Relaxed structures: InAs0.9375P0.0625/InAs0.375P0.625 on GaAs0.25Sb0.75(001)

Each layer is strained to the substrate's lattice, and an alloy is one quasirandom cell.

Bulk InAs0.9375P0.0625, strained in its (001) plane (InAs0.9375P0.0625), relaxed in r2SCAN+rVV10:
{"group": "P-4m2", "cell": {"a": 8.478, "c": 12.322}, "sites": [["As", "1a", 0, 0, 0], ["As", "1b", 0.5, 0.5, 0], ["As", "1c", 0.5, 0.5, 0.5], ["As", "2g", 0, 0.5, 0], ["As", "2g", 0, 0.5, 0.5003], ["As", "8l", 0.2488, 0.2493, 0.7489], ["In", "4j", 0, 0.2449, 0.6219], ["In", "4j", 0, 0.25, 0.1252], ["In", "4k", 0.2493, 0.5, 0.8741], ["In", "4k", 0.2497, 0.5, 0.375], ["P", "1d", 0, 0, 0.5]]}

Bulk InAs0.375P0.625, strained in its (001) plane (InAs0.375P0.625), relaxed in r2SCAN+rVV10:
{"group": "Pm", "cell": {"a": 8.478, "b": 8.478, "c": 11.837, "beta": 90.0}, "sites": [["As", "1a", 0.5013, 0, 0.9355], ["As", "1a", 0.5023, 0, 0.4396], ["As", "1a", 0.9978, 0, 0.4399], ["As", "1b", 0.5021, 0.5, 0.4393], ["As", "2c", 0.2483, 0.2519, 0.1851], ["In", "1a", 0.2443, 0, 0.8104], ["In", "1a", 0.2499, 0, 0.3127], ["In", "1a", 0.7504, 0, 0.3063], ["In", "1a", 0.7554, 0, 0.8088], ["In", "1b", 0.2443, 0.5, 0.3167], ["In", "1b", 0.2497, 0.5, 0.8143], ["In", "1b", 0.7503, 0.5, 0.8126], ["In", "1b", 0.7557, 0.5, 0.3103], ["In", "2c", 0.5005, 0.2503, 0.5697], ["In", "2c", 0.5053, 0.2557, 0.0612], ["In", "2c", 0.9949, 0.2503, 0.0573], ["In", "2c", 0.9993, 0.2556, 0.5658], ["P", "1a", 0.9984, 0, 0.9356], ["P", "1b", 0.5015, 0.5, 0.9351], ["P", "1b", 0.9978, 0.5, 0.4397], ["P", "1b", 0.9985, 0.5, 0.9354], ["P", "2c", 0.2481, 0.2518, 0.6897], ["P", "2c", 0.7517, 0.2517, 0.6896], ["P", "2c", 0.752, 0.2518, 0.1856]]}

A superlattice of the two layers (34 As, 48 In and 14 P atoms), relaxed in r2SCAN:
96
Lattice="8.4782 0 0 0 8.4782 0 0 0 36.239" pbc="T T T"
In 4.251 4.246 0.79
In 8.466 4.272 0.765
In 8.466 8.445 0.765
In 4.251 8.471 0.79
As 2.111 4.244 2.306
As 6.366 4.244 2.332
As 2.111 8.474 2.306
As 6.366 8.474 2.332
In 2.108 2.12 3.848
In 6.37 2.12 3.864
In 2.118 6.359 3.854
In 6.36 6.359 3.87
As 0.004 2.12 5.418
As 4.235 2.12 5.386
As 0.004 6.359 5.403
As 4.235 6.359 5.396
In 4.238 0.002 6.931
In 4.238 4.237 6.931
In 0.002 4.249 6.952
In 0.002 8.469 6.952
As 2.129 4.25 8.483
As 6.35 4.25 8.482
As 2.129 8.468 8.483
As 6.35 8.468 8.482
In 2.122 2.12 10.001
In 6.356 2.12 10.004
In 2.163 6.359 10.041
In 6.316 6.359 10.044
As 0.003 2.12 11.538
As 4.237 2.12 11.541
As 0.003 6.359 11.537
P 4.237 6.359 11.537
In 4.235 4.283 13.031
In 4.235 8.434 13.031
In 0.005 0 13.076
In 0.005 4.24 13.076
As 2.134 4.244 14.606
As 6.345 4.243 14.583
As 2.134 8.474 14.606
As 6.345 8.474 14.583
In 2.142 2.12 16.149
In 6.337 2.12 16.117
In 6.359 6.359 16.12
In 2.12 6.359 16.153
As 8.462 2.12 17.65
As 4.256 2.12 17.703
As 4.256 6.359 17.675
As 8.462 6.359 17.672
In 8.431 0.006 19.201
In 8.431 4.233 19.201
In 4.288 4.254 19.23
In 4.288 8.464 19.23
As 2.11 4.247 20.698
P 6.37 4.247 20.711
As 2.11 8.47 20.698
P 6.37 8.471 20.711
In 6.363 2.12 22.143
In 2.118 2.12 22.214
In 2.076 6.359 22.245
In 6.4 6.359 22.175
As 4.258 2.12 23.711
As 8.461 2.12 23.715
As 4.255 6.359 23.701
P 8.46 6.359 23.696
In 4.243 4.243 25.241
In 8.472 4.29 25.192
In 8.472 8.427 25.192
In 4.243 8.474 25.241
P 2.103 4.255 26.655
P 6.374 4.255 26.654
P 2.103 8.462 26.655
P 6.374 8.462 26.654
In 2.071 2.12 28.078
In 6.404 2.12 28.058
In 2.117 6.359 28.124
In 6.362 6.359 28.105
P 4.252 6.359 29.549
As 4.249 2.12 29.556
P 8.465 2.12 29.553
P 8.467 6.359 29.553
In 8.436 4.241 30.988
In 4.284 4.29 31.038
In 4.284 8.427 31.038
In 8.436 8.477 30.988
As 2.104 4.257 32.5
P 6.377 4.256 32.501
As 2.104 8.46 32.5
P 6.377 8.461 32.501
In 6.361 2.12 33.92
In 2.12 2.12 34.002
In 6.42 6.359 33.974
In 2.056 6.359 34.057
As 4.264 2.12 35.498
As 8.456 2.12 35.499
As 4.259 6.359 35.486
P 8.454 6.359 35.525
